Relaxed structures from a DFT study of Co at the Σ3 (111)[1-10] symmetric tilt grain boundary in bcc Nb

They can include metastable forms and reference structures, such as a clean host or a free molecule. Learned potentials proposed many of the starting structures, and made any amorphous part.

A periodic cell (CoNb112), relaxed in r2SCAN with the first 20 atoms held:
113
Lattice="9.3435 0 0 4.6718 8.0917 0 0 0 26.9223" pbc="T T T"
Nb 2.411 0.211 1.217
Nb 7.083 0.211 1.217
Nb 4.747 4.257 1.217
Nb 9.419 4.257 1.217
Nb 2.432 2.918 1.87
Nb 7.104 2.918 1.87
Nb 4.768 6.964 1.87
Nb 9.44 6.964 1.87
Nb 2.246 2.47 25.031
Nb 6.918 2.47 25.031
Nb 4.582 6.516 25.031
Nb 9.254 6.516 25.031
Nb 4.579 3.852 25.69
Nb 9.251 3.852 25.69
Nb 6.915 7.898 25.69
Nb 11.587 7.898 25.69
Nb 4.665 1.356 26.913
Nb 9.336 1.356 26.913
Nb 7.001 5.402 26.913
Nb 11.672 5.402 26.913
Nb 4.764 1.565 2.871
Nb 9.434 1.563 2.882
Nb 7.102 5.612 2.87
Nb 11.769 5.611 2.871
Nb 2.449 0.217 3.883
Nb 7.096 0.217 3.886
Nb 4.774 4.27 3.874
Nb 9.444 4.281 3.884
Nb 2.447 2.912 4.774
Nb 7.095 2.914 4.778
Nb 4.773 6.93 4.777
Nb 9.443 6.949 4.798
Nb 9.443 1.539 5.697
Nb 4.768 1.543 5.757
Nb 7.108 5.58 5.762
Nb 11.777 5.578 5.76
Nb 2.446 0.173 6.69
Nb 7.095 0.174 6.682
Nb 4.774 4.231 6.7
Nb 9.44 4.242 6.698
Nb 2.471 2.892 7.621
Nb 7.065 2.896 7.628
Nb 4.772 6.859 7.624
Nb 9.436 6.91 7.669
Nb 9.442 1.512 8.365
Nb 4.764 1.532 8.64
Nb 11.783 5.541 8.645
Nb 7.103 5.549 8.664
Nb 7.094 0.148 9.42
Nb 2.447 0.148 9.465
Nb 9.441 4.211 9.495
Nb 4.773 4.198 9.591
Nb 2.378 2.807 10.556
Nb 7.155 2.805 10.565
Nb 4.767 6.928 10.555
Nb 9.436 6.879 10.612
Co 9.455 1.502 10.68
Nb 4.754 1.485 11.602
Nb 11.756 5.515 11.608
Nb 7.11 5.519 11.654
Nb 7.127 0.129 12.017
Nb 2.372 0.15 12.102
Nb 9.44 4.082 12.159
Nb 4.755 4.155 12.217
Nb 9.359 1.351 12.975
Nb 4.672 6.653 13.535
Nb 9.356 6.721 13.463
Nb 2.384 2.697 13.61
Nb 6.955 2.695 13.575
Nb 11.644 7.964 14.583
Nb 4.6 3.876 14.717
Nb 9.257 3.919 14.718
Nb 6.926 7.938 14.652
Nb 4.594 1.146 15.349
Nb 11.584 5.258 15.344
Nb 6.912 5.239 15.375
Nb 9.259 1.179 15.608
Nb 9.267 6.581 16.341
Nb 4.582 6.541 16.44
Nb 2.277 2.534 16.474
Nb 6.895 2.527 16.463
Nb 4.575 3.843 17.422
Nb 9.248 3.897 17.415
Nb 6.947 7.874 17.392
Nb 11.563 7.879 17.37
Nb 4.584 1.134 18.308
Nb 9.25 1.146 18.331
Nb 6.912 5.201 18.322
Nb 11.586 5.21 18.311
Nb 2.246 2.494 19.28
Nb 6.912 2.491 19.287
Nb 4.577 6.537 19.29
Nb 9.258 6.55 19.272
Nb 4.575 3.832 20.225
Nb 9.25 3.849 20.208
Nb 6.922 7.874 20.211
Nb 11.58 7.876 20.214
Nb 9.25 1.135 21.148
Nb 4.58 1.129 21.163
Nb 6.918 5.188 21.158
Nb 11.581 5.19 21.16
Nb 2.24 2.477 22.114
Nb 6.911 2.477 22.117
Nb 4.576 6.521 22.121
Nb 9.247 6.523 22.134
Nb 4.571 3.818 23.018
Nb 9.244 3.816 23.018
Nb 6.907 7.865 23.021
Nb 11.58 7.865 23.023
Nb 4.577 1.135 24.031
Nb 9.25 1.135 24.024
Nb 6.913 5.179 24.028
Nb 11.585 5.18 24.03

A periodic cell (CoNb111, net moment 0.9 μB), relaxed in r2SCAN with the first 20 atoms held:
112
Lattice="9.3435 0 0 4.6718 8.0917 0 0 0 26.9223" pbc="T T T"
Nb 2.411 0.211 1.217
Nb 7.083 0.211 1.217
Nb 4.747 4.257 1.217
Nb 9.419 4.257 1.217
Nb 2.432 2.918 1.87
Nb 7.104 2.918 1.87
Nb 4.768 6.964 1.87
Nb 9.44 6.964 1.87
Nb 2.246 2.47 25.031
Nb 6.918 2.47 25.031
Nb 4.582 6.516 25.031
Nb 9.254 6.516 25.031
Nb 4.579 3.852 25.69
Nb 9.251 3.852 25.69
Nb 6.915 7.898 25.69
Nb 11.587 7.898 25.69
Nb 4.665 1.356 26.913
Nb 9.336 1.356 26.913
Nb 7.001 5.402 26.913
Nb 11.672 5.402 26.913
Nb 4.763 1.571 2.893
Nb 9.433 1.571 2.893
Nb 7.098 5.617 2.895
Nb 11.77 5.619 2.895
Nb 2.436 0.235 3.899
Nb 7.107 0.236 3.9
Nb 4.774 4.284 3.899
Nb 9.441 4.283 3.9
Nb 2.434 2.925 4.804
Nb 7.107 2.918 4.82
Nb 4.766 6.971 4.818
Nb 9.447 6.971 4.818
Nb 4.756 1.573 5.79
Nb 9.45 1.571 5.791
Nb 7.103 5.609 5.79
Nb 11.776 5.596 5.79
Nb 2.433 0.224 6.731
Nb 7.104 0.215 6.71
Nb 4.76 4.258 6.734
Nb 9.449 4.259 6.734
Nb 2.431 2.904 7.713
Nb 7.102 2.919 7.684
Nb 4.776 6.946 7.68
Nb 9.431 6.947 7.682
Nb 4.774 1.556 8.634
Nb 9.435 1.556 8.633
Nb 7.104 5.603 8.613
Nb 11.776 5.61 8.639
Nb 2.435 0.268 9.542
Nb 7.106 0.211 9.563
Nb 4.712 4.221 9.553
Nb 9.499 4.222 9.551
Co 2.429 2.891 10.516
Nb 7.099 2.881 10.544
Nb 4.757 6.932 10.54
Nb 9.444 6.933 10.543
Nb 4.706 1.574 11.54
Nb 9.489 1.574 11.521
Nb 7.095 5.584 11.505
Nb 11.768 5.534 11.559
Nb 2.429 0.159 12.193
Nb 7.106 0.165 12.226
Nb 4.742 4.196 12.206
Nb 9.448 4.199 12.208
Nb 2.35 2.666 13.359
Nb 7.016 2.662 13.407
Nb 4.682 6.704 13.402
Nb 9.348 6.699 13.402
Nb 4.577 3.799 14.658
Nb 9.295 3.793 14.664
Nb 11.602 7.838 14.659
Nb 6.936 7.886 14.657
Nb 4.577 1.102 15.305
Nb 9.25 1.099 15.305
Nb 11.586 5.139 15.313
Nb 6.918 5.154 15.272
Nb 2.248 2.448 16.339
Nb 6.919 2.448 16.309
Nb 4.589 6.491 16.313
Nb 9.25 6.489 16.311
Nb 4.574 3.78 17.338
Nb 9.245 3.78 17.343
Nb 6.911 7.83 17.34
Nb 11.582 7.822 17.335
Nb 4.575 1.091 18.244
Nb 9.246 1.091 18.245
Nb 6.911 5.138 18.232
Nb 11.582 5.139 18.248
Nb 6.913 2.449 19.216
Nb 2.241 2.45 19.231
Nb 4.579 6.495 19.219
Nb 9.248 6.495 19.219
Nb 4.579 3.797 20.169
Nb 9.243 3.797 20.17
Nb 6.911 7.84 20.17
Nb 11.583 7.842 20.166
Nb 4.578 1.106 21.106
Nb 9.246 1.106 21.108
Nb 6.912 5.153 21.109
Nb 11.583 5.155 21.106
Nb 2.239 2.455 22.089
Nb 6.91 2.453 22.089
Nb 4.575 6.499 22.089
Nb 9.246 6.5 22.09
Nb 4.572 3.804 23
Nb 9.241 3.804 23
Nb 6.907 7.849 23
Nb 11.579 7.849 23.001
Nb 4.577 1.128 24.007
Nb 9.249 1.127 24.006
Nb 6.913 5.173 24.009
Nb 11.585 5.173 24.006

A slab (CoNb111, net moment 4.6 μB), relaxed in r2SCAN with the first 20 atoms held:
112
Lattice="9.3435 0 0 4.6718 8.0917 0 0 0 38.14" pbc="T T F"
Nb 2.343 2.419 16.703
Nb 7.015 2.419 16.703
Nb 4.679 6.465 16.703
Nb 9.351 6.465 16.703
Nb 4.68 3.811 17.383
Nb 9.351 3.811 17.383
Nb 7.015 7.857 17.383
Nb 11.687 7.857 17.383
Nb 4.667 1.353 18.606
Nb 9.339 1.353 18.606
Nb 7.003 5.399 18.606
Nb 11.675 5.399 18.606
Nb 2.32 0.246 19.841
Nb 6.992 0.246 19.841
Nb 4.656 4.292 19.841
Nb 9.328 4.292 19.841
Nb 2.317 2.951 20.477
Nb 6.989 2.951 20.477
Nb 4.653 6.997 20.477
Nb 9.325 6.997 20.477
Nb 4.679 3.744 6.474
Nb 9.351 3.744 6.474
Nb 7.015 7.79 6.474
Nb 11.687 7.79 6.474
Nb 4.679 1.043 7.17
Nb 9.351 1.043 7.17
Nb 7.015 5.089 7.17
Nb 11.687 5.089 7.169
Nb 2.344 2.391 7.977
Nb 7.015 2.391 7.977
Nb 4.679 6.437 7.977
Nb 9.351 6.437 7.977
Nb 4.68 3.739 9.053
Nb 9.351 3.739 9.053
Nb 7.016 7.785 9.053
Nb 11.687 7.785 9.053
Nb 4.68 1.04 9.944
Nb 9.351 1.04 9.944
Nb 7.015 5.087 9.943
Nb 11.687 5.086 9.944
Nb 2.344 2.391 10.908
Nb 7.015 2.391 10.908
Nb 4.679 6.437 10.908
Nb 9.351 6.437 10.908
Nb 4.679 3.741 11.861
Nb 9.351 3.741 11.86
Nb 7.015 7.787 11.86
Nb 11.687 7.787 11.86
Nb 4.679 1.055 12.784
Nb 9.351 1.055 12.784
Nb 7.015 5.101 12.784
Nb 11.687 5.101 12.785
Nb 2.344 2.406 13.772
Nb 7.016 2.406 13.772
Nb 4.68 6.452 13.771
Nb 9.351 6.452 13.771
Nb 4.681 3.753 14.691
Nb 9.352 3.753 14.691
Nb 7.016 7.799 14.691
Nb 11.688 7.798 14.691
Nb 4.679 1.078 15.702
Nb 9.351 1.079 15.702
Nb 7.016 5.125 15.702
Nb 11.687 5.124 15.701
Nb 4.655 1.608 21.507
Nb 9.325 1.608 21.508
Nb 6.99 5.653 21.508
Nb 11.662 5.654 21.515
Nb 2.317 0.273 22.516
Nb 6.988 0.275 22.519
Nb 4.654 4.318 22.518
Nb 9.323 4.318 22.518
Nb 2.317 2.964 23.411
Nb 6.989 2.961 23.407
Nb 4.649 7.004 23.41
Nb 9.329 7.004 23.41
Nb 4.657 1.603 24.399
Nb 9.32 1.603 24.399
Nb 6.989 5.642 24.398
Nb 11.661 5.646 24.412
Nb 2.317 0.253 25.333
Nb 6.988 0.253 25.369
Nb 4.653 4.299 25.366
Nb 9.324 4.299 25.366
Nb 2.317 2.934 26.278
Nb 6.988 2.949 26.294
Nb 4.663 7.002 26.279
Nb 9.314 7.002 26.279
Nb 4.652 1.598 27.25
Nb 9.325 1.598 27.25
Nb 6.989 5.645 27.249
Nb 11.66 5.644 27.237
Nb 2.317 0.245 28.183
Nb 6.989 0.256 28.22
Nb 4.662 4.286 28.219
Nb 9.316 4.286 28.219
Nb 2.317 2.943 29.095
Nb 6.989 2.942 29.087
Nb 4.651 6.986 29.095
Nb 9.327 6.986 29.095
Nb 11.66 5.636 30.141
Nb 4.647 1.589 30.16
Nb 9.331 1.588 30.16
Nb 6.989 5.643 30.161
Co 2.317 0.243 30.681
Nb 6.989 0.216 30.999
Nb 4.63 4.302 31
Nb 9.348 4.302 30.999
Nb 2.317 2.663 31.631
Nb 4.894 7.126 31.63
Nb 9.083 7.126 31.63
Nb 6.989 2.941 31.65

A slab (CoNb111, net moment 1.5 μB), relaxed in r2SCAN with the first 20 atoms held:
112
Lattice="9.3435 0 0 4.6718 8.0917 0 0 0 38.14" pbc="T T F"
Nb 2.343 2.419 16.703
Nb 7.015 2.419 16.703
Nb 4.679 6.465 16.703
Nb 9.351 6.465 16.703
Nb 4.68 3.811 17.383
Nb 9.351 3.811 17.383
Nb 7.015 7.857 17.383
Nb 11.687 7.857 17.383
Nb 4.667 1.353 18.606
Nb 9.339 1.353 18.606
Nb 7.003 5.399 18.606
Nb 11.675 5.399 18.606
Nb 2.32 0.246 19.841
Nb 6.992 0.246 19.841
Nb 4.656 4.292 19.841
Nb 9.328 4.292 19.841
Nb 2.317 2.951 20.477
Nb 6.989 2.951 20.477
Nb 4.653 6.997 20.477
Nb 9.325 6.997 20.477
Nb 9.352 3.836 6.464
Nb 7.096 7.745 6.466
Nb 11.609 7.745 6.466
Co 4.681 3.742 6.667
Nb 9.352 1.045 7.191
Nb 4.681 1.111 7.175
Nb 6.958 5.055 7.174
Nb 11.746 5.056 7.174
Nb 9.352 6.437 7.949
Nb 2.313 2.373 8.007
Nb 7.049 2.373 8.007
Nb 4.68 6.476 8.007
Nb 4.681 3.739 9.023
Nb 9.352 3.759 9.039
Nb 7.033 7.775 9.04
Nb 11.671 7.775 9.04
Nb 4.68 1.048 9.952
Nb 9.352 1.041 9.959
Nb 7.012 5.084 9.952
Nb 11.692 5.083 9.952
Nb 2.367 2.405 10.906
Nb 6.992 2.405 10.905
Nb 4.68 6.412 10.905
Nb 9.351 6.438 10.905
Nb 9.351 3.742 11.845
Nb 7.016 7.788 11.846
Nb 11.687 7.788 11.846
Nb 4.68 3.744 11.909
Nb 4.679 1.053 12.794
Nb 9.351 1.057 12.777
Nb 7.02 5.103 12.795
Nb 11.683 5.103 12.795
Nb 2.338 2.402 13.766
Nb 7.021 2.402 13.766
Nb 4.68 6.461 13.764
Nb 9.352 6.451 13.772
Nb 4.681 3.754 14.687
Nb 9.352 3.753 14.689
Nb 7.018 7.797 14.689
Nb 11.686 7.797 14.689
Nb 4.68 1.077 15.704
Nb 9.351 1.078 15.691
Nb 7.017 5.126 15.703
Nb 11.686 5.126 15.704
Nb 4.654 1.608 21.508
Nb 9.326 1.609 21.51
Nb 6.99 5.655 21.508
Nb 11.661 5.655 21.509
Nb 2.317 0.274 22.516
Nb 6.989 0.274 22.516
Nb 4.653 4.32 22.515
Nb 9.325 4.32 22.516
Nb 2.317 2.961 23.406
Nb 6.989 2.961 23.406
Nb 4.653 7.007 23.406
Nb 9.325 7.007 23.406
Nb 4.653 1.601 24.398
Nb 9.325 1.6 24.399
Nb 6.989 5.646 24.398
Nb 11.661 5.646 24.398
Nb 2.317 0.253 25.363
Nb 6.988 0.253 25.364
Nb 4.653 4.299 25.364
Nb 9.324 4.299 25.364
Nb 2.317 2.948 26.278
Nb 6.988 2.948 26.278
Nb 4.653 6.994 26.277
Nb 9.324 6.994 26.278
Nb 4.653 1.599 27.246
Nb 9.325 1.598 27.245
Nb 6.989 5.644 27.246
Nb 11.66 5.644 27.246
Nb 2.317 0.246 28.207
Nb 6.989 0.246 28.207
Nb 4.653 4.291 28.207
Nb 9.325 4.291 28.207
Nb 2.317 2.942 29.089
Nb 6.989 2.942 29.089
Nb 4.653 6.988 29.089
Nb 9.325 6.988 29.089
Nb 4.653 1.593 30.168
Nb 9.325 1.593 30.168
Nb 6.989 5.639 30.168
Nb 11.66 5.639 30.168
Nb 2.317 0.245 30.976
Nb 6.989 0.245 30.976
Nb 4.653 4.291 30.977
Nb 9.325 4.291 30.976
Nb 2.317 2.944 31.667
Nb 6.989 2.944 31.667
Nb 4.653 6.989 31.667
Nb 9.325 6.99 31.667

A slab (CoNb111, net moment 3.3 μB), relaxed in r2SCAN with the first 20 atoms held:
112
Lattice="9.3435 0 0 4.6718 8.0917 0 0 0 38.14" pbc="T T F"
Nb 2.343 2.419 16.703
Nb 7.015 2.419 16.703
Nb 4.679 6.465 16.703
Nb 9.351 6.465 16.703
Nb 4.68 3.811 17.383
Nb 9.351 3.811 17.383
Nb 7.015 7.857 17.383
Nb 11.687 7.857 17.383
Nb 4.667 1.353 18.606
Nb 9.339 1.353 18.606
Nb 7.003 5.399 18.606
Nb 11.675 5.399 18.606
Nb 2.32 0.246 19.841
Nb 6.992 0.246 19.841
Nb 4.656 4.292 19.841
Nb 9.328 4.292 19.841
Nb 2.317 2.951 20.477
Nb 6.989 2.951 20.477
Nb 4.653 6.997 20.477
Nb 9.325 6.997 20.477
Nb 9.351 3.887 6.498
Nb 7.136 7.719 6.503
Nb 11.566 7.718 6.503
Nb 9.351 1.043 7.174
Nb 4.679 1.137 7.197
Nb 6.936 5.04 7.195
Nb 11.766 5.04 7.195
Nb 2.262 2.342 8.047
Nb 7.097 2.342 8.047
Nb 9.351 6.437 8.005
Nb 4.679 6.53 8.046
Nb 4.679 3.738 8.887
Nb 9.351 3.776 9.065
Nb 7.047 7.765 9.066
Nb 11.655 7.765 9.066
Nb 4.679 1.064 9.943
Nb 6.997 5.074 9.942
Nb 11.705 5.074 9.942
Nb 9.351 1.039 9.985
Nb 2.375 2.41 10.916
Nb 6.984 2.41 10.916
Nb 4.679 6.399 10.916
Nb 9.351 6.437 10.922
Nb 9.351 3.735 11.847
Nb 7.011 7.791 11.847
Nb 11.691 7.791 11.847
Nb 4.679 3.743 11.863
Nb 4.679 1.059 12.791
Nb 9.351 1.057 12.797
Nb 7.014 5.098 12.792
Nb 11.688 5.098 12.792
Nb 2.343 2.403 13.771
Nb 7.016 2.404 13.771
Nb 4.679 6.454 13.769
Nb 9.351 6.45 13.776
Nb 4.68 3.753 14.682
Nb 9.352 3.757 14.687
Nb 7.02 7.795 14.689
Nb 11.684 7.795 14.689
Nb 4.679 1.079 15.706
Nb 9.351 1.079 15.694
Nb 7.014 5.124 15.705
Nb 11.689 5.124 15.705
Nb 4.654 1.609 21.512
Nb 9.326 1.609 21.506
Nb 6.989 5.655 21.505
Nb 11.663 5.655 21.505
Nb 2.313 0.273 22.518
Nb 6.993 0.273 22.518
Nb 4.653 4.325 22.517
Nb 9.325 4.322 22.511
Nb 2.313 2.964 23.407
Nb 6.993 2.964 23.407
Nb 4.653 7.008 23.411
Nb 9.325 7.003 23.407
Nb 4.653 1.603 24.39
Nb 9.325 1.598 24.397
Nb 6.986 5.649 24.398
Nb 11.664 5.649 24.397
Nb 2.308 0.25 25.361
Nb 6.997 0.25 25.361
Nb 4.653 4.311 25.363
Nb 9.325 4.301 25.363
Nb 2.308 2.955 26.272
Nb 6.998 2.955 26.272
Nb 4.653 6.995 26.308
Nb 9.325 6.986 26.269
Nb 4.653 1.599 27.177
Nb 9.325 1.603 27.259
Nb 6.993 5.644 27.258
Nb 11.657 5.644 27.258
Nb 2.311 0.243 28.208
Nb 6.996 0.243 28.208
Nb 4.654 4.297 28.208
Nb 9.325 4.292 28.23
Nb 2.311 2.945 29.104
Nb 6.997 2.946 29.105
Nb 4.654 6.987 29.132
Nb 9.325 6.979 29.104
Nb 4.654 1.592 30.003
Nb 9.325 1.571 30.207
Nb 6.972 5.649 30.207
Nb 11.679 5.649 30.207
Nb 2.369 0.273 31.009
Nb 6.939 0.273 31.009
Nb 4.654 4.23 31.005
Nb 9.325 4.289 31
Nb 2.325 2.936 31.747
Nb 6.984 2.938 31.748
Nb 4.653 6.984 31.696
Nb 9.326 6.995 31.747
Co 4.655 1.592 32.389
